Relaxed crystal structures

CdZnSb2 (P212121), relaxed in r2SCAN:
{"group": "P2_12_12_1", "cell": {"a": 6.378, "b": 8.062, "c": 8.378}, "sites": [["Cd", "4a", 0.0215, 0.1233, 0.3635], ["Zn", "4a", 0.054, 0.3955, 0.874], ["Sb", "4a", 0.1283, 0.5911, 0.6126], ["Sb", "4a", 0.1548, 0.9368, 0.098]]}
